Relaxed crystal structures

YCBr (C2/m), relaxed in PBE:
{"group": "C2/m", "cell": {"a": 7.022, "b": 3.797, "c": 10.96, "beta": 98.67}, "sites": [["Y", "4i", 0.4041, 0, 0.1341], ["C", "4i", 0.0867, 0, 0.0344], ["Br", "4i", 0.7883, 0, 0.3079]]}

YAlC (Cmcm), relaxed in r2SCAN+rVV10:
{"group": "Cmcm", "cell": {"a": 3.601, "b": 15.992, "c": 3.706}, "sites": [["Y", "4c", 0, 0.1757, 0.25], ["C", "4c", 0, 0.3262, 0.25], ["Al", "4c", 0, 0.4451, 0.25]]}

Y2C2Se (C2/m), relaxed in r2SCAN+rVV10:
{"group": "C2/m", "cell": {"a": 7.009, "b": 3.785, "c": 7.35, "beta": 114.29}, "sites": [["Y", "4i", 0.7208, 0, 0.2166], ["C", "4i", 0.9454, 0, 0.0553], ["Se", "2d", 0.5, 0, 0.5]]}

YCCl (C2/m), relaxed in r2SCAN+rVV10:
{"group": "C2/m", "cell": {"a": 6.171, "b": 4.508, "c": 8.647, "beta": 88.09}, "sites": [["Y", "4i", 0.6824, 0, 0.1601], ["C", "4g", 0, 0.1481, 0], ["Cl", "4i", 0.2876, 0, 0.3415]]}
